Relaxed structures: GaN/In0.1875Al0.5625Ga0.25N on GaN(10−10)

Each layer is strained to the substrate's lattice, and an alloy is one quasirandom cell.

A superlattice of the two layers (Al18Ga40In6N64), relaxed in r2SCAN:
128
Lattice="10.362 0 0 0 6.364 0 0 0 22.1416" pbc="T T T"
Ga 9.053 4.768 0.849
Ga 3.924 1.591 0.928
N 5.872 1.596 0.938
Ga 9.027 1.587 0.893
N 0.655 4.767 0.878
Ga 3.883 4.765 0.874
N 5.849 4.752 0.864
N 0.597 1.588 1.055
N 3.243 3.184 1.818
Ga 6.479 3.193 1.838
N 8.425 3.193 1.813
Ga 6.474 6.34 1.818
N 8.421 6.344 1.81
N 3.247 6.355 1.81
Ga 1.284 3.195 1.861
Ga 1.285 6.343 1.855
N 0.652 3.192 3.694
Ga 3.879 3.183 3.659
N 5.832 3.183 3.666
Ga 9.065 3.183 3.661
N 0.652 6.35 3.69
Ga 3.88 6.359 3.655
N 5.834 6.357 3.656
Ga 9.063 6.358 3.659
Ga 1.287 1.589 4.596
N 3.242 1.588 4.575
Ga 6.472 1.589 4.576
N 8.427 1.588 4.588
Ga 1.289 4.772 4.613
N 3.241 4.772 4.571
Ga 6.474 4.77 4.583
N 8.424 4.771 4.593
N 0.653 1.592 6.44
Ga 3.878 1.591 6.417
N 5.833 1.594 6.414
Ga 9.062 1.591 6.441
N 0.647 4.771 6.442
Ga 3.883 4.772 6.4
N 5.835 4.769 6.414
Ga 9.06 4.771 6.44
N 3.244 3.194 7.323
Ga 6.47 3.184 7.343
N 3.24 6.351 7.317
Ga 6.473 6.362 7.321
Ga 1.289 3.186 7.361
N 8.422 3.182 7.376
Ga 1.288 6.359 7.357
N 8.424 6.362 7.37
N 5.839 0 9.144
Ga 3.879 6.349 9.15
N 0.639 3.201 9.196
Ga 3.88 3.201 9.159
N 5.844 3.186 9.191
Ga 9.056 3.193 9.227
N 0.639 6.347 9.191
Ga 9.058 6.353 9.221
N 3.18 1.591 9.946
Ga 1.248 1.59 10.087
Ga 6.52 1.572 10.062
Ga 1.281 4.776 10.143
N 3.236 4.777 10.129
Ga 6.466 4.799 10.105
N 8.478 1.59 10.183
N 8.435 4.775 10.21
N 5.924 1.489 11.868
In 3.823 1.579 11.946
N 5.751 4.889 11.903
N 0.677 1.585 11.96
Al 9.122 1.578 11.98
N 0.652 4.785 12.007
Ga 3.804 4.794 12.01
Al 9.119 4.783 11.994
Al 1.234 0.013 12.888
Al 1.229 3.176 12.881
In 6.529 3.203 12.878
N 8.649 3.18 12.895
Ga 6.524 6.362 12.884
N 8.496 6.359 12.895
N 3.137 3.268 13.012
N 3.116 6.287 13.03
N 0.529 0.125 14.623
N 0.575 3.069 14.639
Al 3.911 0.012 14.734
Al 9.022 0.03 14.732
N 5.844 0.05 14.743
Al 3.883 3.178 14.75
Al 9.073 3.15 14.743
N 5.78 3.141 14.845
N 3.385 4.786 15.536
Ga 1.285 1.588 15.638
N 3.263 1.585 15.633
In 1.27 4.791 15.611
Ga 6.515 4.768 15.639
N 8.523 4.768 15.647
Al 6.463 1.605 15.673
N 8.395 1.596 15.673
N 5.774 1.686 17.423
N 0.653 1.597 17.517
Ga 3.813 1.604 17.535
Al 9.109 1.597 17.476
N 5.973 4.693 17.464
Al 9.097 4.76 17.507
N 0.639 4.765 17.633
In 3.868 4.761 17.572
N 8.647 0.01 18.407
Ga 6.53 3.161 18.43
N 8.497 3.16 18.401
Al 1.221 0.01 18.455
In 6.532 0.045 18.487
Al 1.226 3.17 18.454
N 3.138 0.107 18.586
N 3.116 3.074 18.59
Al 9.018 3.196 20.238
N 0.529 3.27 20.19
N 0.574 6.278 20.212
Al 3.873 0.008 20.333
Al 3.905 3.17 20.3
N 5.826 3.218 20.28
Al 9.07 6.341 20.256
N 5.761 6.32 20.449
N 8.456 1.584 21.127
N 8.372 4.773 21.122
In 1.299 1.607 21.214
N 3.423 1.603 21.211
Ga 6.464 1.599 21.231
Ga 1.283 4.763 21.16
N 3.262 4.759 21.15
Al 6.461 4.756 21.219
